Relaxed structures: Ta3WS6Se2

In Ta3WS6Se2, one Se atom in 4 was replaced by P, Sb or Te. All runs used one cell of 24 atoms, in which the atoms and the lattice relaxed.

Ta3WS6Se2 (Imm2), relaxed in r2SCAN+D3(BJ):
{"group": "Imm2", "cell": {"a": 3.317, "b": 24.622, "c": 5.741}, "sites": [["S", "4d", 0, 0.0625, 0.3333], ["S", "4d", 0, 0.3119, 0.6744], ["S", "4d", 0, 0.4389, 0.3425], ["Se", "4d", 0, 0.1797, 0.6747], ["Ta", "2b", 0, 0.5, 0.9998], ["Ta", "4d", 0, 0.2501, 0.0085], ["W", "2a", 0, 0, 0.0076]]}

Ta3WS6Se2 (Imm2), relaxed in rVV10:
{"group": "Imm2", "cell": {"a": 3.363, "b": 24.78, "c": 5.822}, "sites": [["S", "4d", 0, 0.0617, 0.3425], ["S", "4d", 0, 0.1876, 0.6743], ["S", "4d", 0, 0.437, 0.3336], ["Se", "4d", 0, 0.3213, 0.6744], ["Ta", "2a", 0, 0, 0.0007], ["Ta", "4d", 0, 0.25, 0.0082], ["W", "2b", 0, 0.5, 0.0073]]}

Ta3WS6Se2 (Imm2), relaxed in HSE06+D3(BJ):
{"group": "Imm2", "cell": {"a": 3.27, "b": 23.512, "c": 5.666}, "sites": [["S", "4d", 0, 0.0638, 0.3425], ["S", "4d", 0, 0.1848, 0.6746], ["S", "4d", 0, 0.4344, 0.3329], ["Se", "4d", 0, 0.3233, 0.6747], ["Ta", "2a", 0, 0, 0.9992], ["Ta", "4d", 0, 0.2501, 0.009], ["W", "2b", 0, 0.5, 0.0078]]}

P substituting for Se in Ta3WS6Se2 (Imm2), 1 in 4, relaxed in r2SCAN+D3(BJ):
24
Lattice="3.3145 0.0069 -5.7433 3.3162 -0.007 5.7443 1.6583 -12.1882 2.8865" pbc="T T T"
S 3.305 -1.539 -1.972
S 4.974 -7.527 -0.979
Se 4.972 -4.354 -0.991
Ta 3.236 -6.027 -0.026
Ta 3.32 -0.031 -0.007
S 4.976 -10.717 0.914
S 1.659 -1.578 0.941
S 4.973 -1.574 0.951
Se 3.324 -7.783 1.89
Se 6.622 -7.786 1.89
S 3.316 -4.521 1.882
S 6.63 -4.516 1.882
Ta 1.654 -6.056 2.794
W 1.659 -0.047 2.824
W 4.974 -0.034 2.819
Ta 4.976 -6.024 2.904
S 3.316 -10.691 3.842
S 6.633 -10.68 3.838
S 3.327 -1.547 3.771
P 4.97 -4.438 4.706
S 4.973 -7.65 4.755
Ta 3.396 -6.031 5.721
Ta 3.313 -0.041 5.738
S 4.973 -10.726 6.659

P substituting for Se in Ta3WS6Se2 (Imm2), 1 in 4, relaxed in rVV10:
24
Lattice="3.355 0.0074 -5.8224 3.3552 -0.0074 5.8225 1.6777 -12.2638 2.9265" pbc="T T T"
S 3.344 -1.557 -2.002
S 5.033 -7.626 -0.991
Se 5.032 -4.332 -1.001
Ta 3.307 -6.073 -0.042
Ta 3.358 -0.024 -0.015
S 5.037 -10.76 0.923
S 1.679 -1.598 0.947
S 5.033 -1.588 0.959
Se 3.36 -7.859 1.915
Se 6.704 -7.858 1.915
S 3.347 -4.547 1.91
S 6.717 -4.545 1.91
Ta 1.677 -6.105 2.875
Ta 5.033 -6.054 2.935
W 1.679 -0.041 2.859
W 5.033 -0.026 2.856
S 3.367 -1.567 3.82
S 3.355 -10.735 3.89
S 6.711 -10.725 3.886
S 5.032 -7.705 4.826
P 5.032 -4.467 4.805
Ta 3.402 -6.079 5.781
Ta 3.354 -0.033 5.808
S 5.03 -10.769 6.747

P substituting for Se in Ta3WS6Se2 (Imm2), 1 in 4, relaxed in HSE06+D3(BJ):
24
Lattice="3.2714 0.0033 -5.6775 3.2535 -0.0002 5.6673 1.6212 -11.6245 2.8373" pbc="T T T"
S 3.232 -1.536 -1.957
S 4.874 -7.307 -0.978
Se 4.915 -4.038 -0.989
Ta 3.202 -5.717 -0.063
Ta 3.291 -0.026 -0.013
Ta 6.486 -0.026 -0.018
S 4.877 -10.157 0.875
S 1.625 -1.566 0.918
S 4.889 -1.589 0.928
Se 3.254 -7.497 1.847
Se 6.507 -7.451 1.839
S 6.528 -4.298 1.845
S 3.261 -4.22 1.861
W 4.885 -0.023 2.743
Ta 1.675 -5.779 2.827
W 1.622 -0.047 2.8
Ta 4.842 -5.744 2.863
S 3.282 -1.535 3.714
S 3.246 -10.139 3.776
S 6.508 -10.084 3.76
S 4.901 -7.365 4.695
P 4.939 -4.136 4.705
Ta 3.281 -5.773 5.564
S 4.881 -10.16 6.548

Sb substituting for Se in Ta3WS6Se2 (Imm2), 1 in 4, relaxed in r2SCAN+D3(BJ):
24
Lattice="3.2737 0.0143 -5.7475 3.2732 -0.0153 5.7472 1.6382 -12.5758 2.9046" pbc="T T T"
Ta 4.912 -6.343 -2.845
S 3.274 -1.455 -1.995
Se 4.911 -4.547 -0.974
S 4.912 -7.889 -0.934
Ta 3.24 -6.392 -0.032
S 4.909 -11.009 0.915
S 1.636 -1.497 0.929
S 4.909 -1.515 0.93
Se 3.281 -8.094 1.895
Se 6.542 -8.095 1.895
S 3.273 -4.857 1.908
S 6.551 -4.859 1.908
Ta 4.917 -12.529 2.872
Ta 4.912 -6.417 2.942
S 3.274 -10.986 3.84
S 6.548 -10.986 3.844
S 3.271 -1.471 3.753
Sb 4.907 -4.182 4.729
S 4.912 -7.963 4.804
W 3.274 -12.532 5.709
W 6.548 -12.539 5.705
Ta 3.312 -6.407 5.715
S 4.913 -11.025 6.663
Ta 4.905 -12.544 8.62

Sb substituting for Se in Ta3WS6Se2 (Imm2), 1 in 4, relaxed in rVV10:
24
Lattice="3.3174 0.0159 -5.825 3.3169 -0.0169 5.8247 1.6602 -12.7008 2.947" pbc="T T T"
Ta 4.978 -6.411 -2.88
S 3.32 -1.47 -2.026
Se 4.977 -4.578 -0.98
S 4.977 -7.982 -0.945
Ta 3.286 -6.466 -0.023
S 4.975 -11.1 0.928
S 1.658 -1.51 0.938
S 4.975 -1.53 0.937
Se 3.323 -8.205 1.927
Se 6.631 -8.206 1.927
S 3.317 -4.906 1.94
S 6.639 -4.907 1.94
Ta 4.983 -12.645 2.908
Ta 4.977 -6.493 2.983
S 3.313 -1.487 3.799
S 3.318 -11.078 3.89
S 6.636 -11.079 3.894
Sb 4.974 -4.209 4.805
S 4.977 -8.06 4.872
W 6.635 -12.656 5.783
W 3.318 -12.647 5.787
Ta 3.352 -6.483 5.801
S 4.979 -11.118 6.753
Ta 4.97 -12.661 8.733

Sb substituting for Se in Ta3WS6Se2 (Imm2), 1 in 4, relaxed in HSE06+D3(BJ):
24
Lattice="3.2231 0.0158 -5.6555 3.2222 -0.0165 5.655 1.6122 -11.9567 2.8626" pbc="T T T"
Ta 4.836 -6.01 -2.791
S 3.218 -1.473 -1.966
Se 4.832 -4.226 -0.952
Sb 1.604 -3.85 -0.968
S 4.836 -7.574 -0.913
Ta 3.193 -6.061 -0.027
S 4.835 -10.409 0.899
S 1.612 -1.525 0.902
S 4.834 -1.544 0.914
Se 3.227 -7.762 1.868
Se 6.444 -7.762 1.867
S 3.228 -4.504 1.891
S 6.441 -4.506 1.892
Ta 4.848 -11.928 2.826
Ta 4.834 -6.092 2.884
S 3.227 -1.49 3.688
S 3.223 -10.388 3.783
S 6.447 -10.376 3.784
S 4.835 -7.641 4.728
W 3.223 -11.938 5.618
W 6.446 -11.939 5.609
Ta 3.256 -6.076 5.628
S 4.835 -10.429 6.554
Ta 4.821 -11.945 8.482

Te substituting for Se in Ta3WS6Se2 (Imm2), 1 in 4, relaxed in r2SCAN+D3(BJ):
24
Lattice="3.3245 -0.0046 -5.7627 3.3243 0.0046 5.7626 1.6621 -12.5214 2.8716" pbc="T T T"
Ta 4.984 -12.471 -2.889
S 3.332 -1.446 -1.971
S 4.986 -7.866 -0.995
Se 4.987 -4.595 -1.013
Ta 3.306 -6.347 -0.102
S 4.983 -10.965 0.9
S 1.662 -1.474 0.971
S 4.987 -1.491 0.964
Se 3.329 -8.041 1.861
Se 6.645 -8.042 1.861
S 6.646 -4.85 1.856
S 3.327 -4.849 1.856
Ta 4.989 -12.468 2.873
Ta 1.663 -6.33 2.856
Ta 4.986 -6.346 2.882
S 3.325 -10.928 3.831
S 6.649 -10.933 3.836
S 3.317 -1.44 3.792
Te 4.986 -4.302 4.749
S 4.987 -7.874 4.766
W 3.324 -12.455 5.714
W 6.649 -12.468 5.712
Ta 3.343 -6.344 5.66
S 4.99 -10.959 6.663

Te substituting for Se in Ta3WS6Se2 (Imm2), 1 in 4, relaxed in rVV10:
24
Lattice="3.367 -0.0041 -5.8392 3.3672 0.004 5.8393 1.6837 -12.5935 2.9111" pbc="T T T"
S 3.376 -1.472 -2
S 5.05 -7.918 -1.012
Se 5.051 -4.592 -1.026
Ta 3.351 -6.385 -0.086
S 5.047 -11.014 0.912
S 1.684 -1.499 0.982
S 5.051 -1.517 0.973
Se 3.37 -8.12 1.891
Se 6.731 -8.121 1.891
S 3.371 -4.854 1.887
S 6.73 -4.855 1.887
Ta 1.681 -12.541 2.908
Ta 5.054 -12.542 2.908
Ta 1.684 -6.36 2.889
Ta 5.05 -6.381 2.91
S 3.359 -1.467 3.84
S 3.368 -10.978 3.88
S 6.734 -10.984 3.885
S 5.051 -7.928 4.829
Te 5.051 -4.304 4.815
W 3.367 -12.528 5.79
W 6.735 -12.542 5.789
Ta 3.383 -6.381 5.754
S 5.055 -11.009 6.752

Te substituting for Se in Ta3WS6Se2 (Imm2), 1 in 4, relaxed in HSE06+D3(BJ):
24
Lattice="3.2755 -0.0062 -5.6842 3.275 0.006 5.6839 1.6379 -11.9241 2.8287" pbc="T T T"
Ta 4.905 -11.888 -2.851
S 3.284 -1.45 -1.947
S 4.913 -7.585 -0.981
Se 4.914 -4.271 -0.999
Ta 3.273 -6.04 -0.111
S 4.906 -10.381 0.882
S 1.637 -1.484 0.964
S 4.913 -1.511 0.953
Se 3.276 -7.716 1.832
Se 6.551 -7.717 1.832
S 3.278 -4.531 1.826
S 6.549 -4.534 1.825
Ta 4.921 -11.882 2.833
Ta 1.639 -6.017 2.835
Ta 4.912 -6.035 2.841
S 3.265 -1.444 3.737
S 3.275 -10.342 3.774
S 6.55 -10.343 3.78
S 4.914 -7.576 4.709
Te 4.913 -4.02 4.682
W 3.275 -11.864 5.632
W 6.55 -11.882 5.624
Ta 3.278 -6.036 5.571
S 4.919 -10.375 6.566
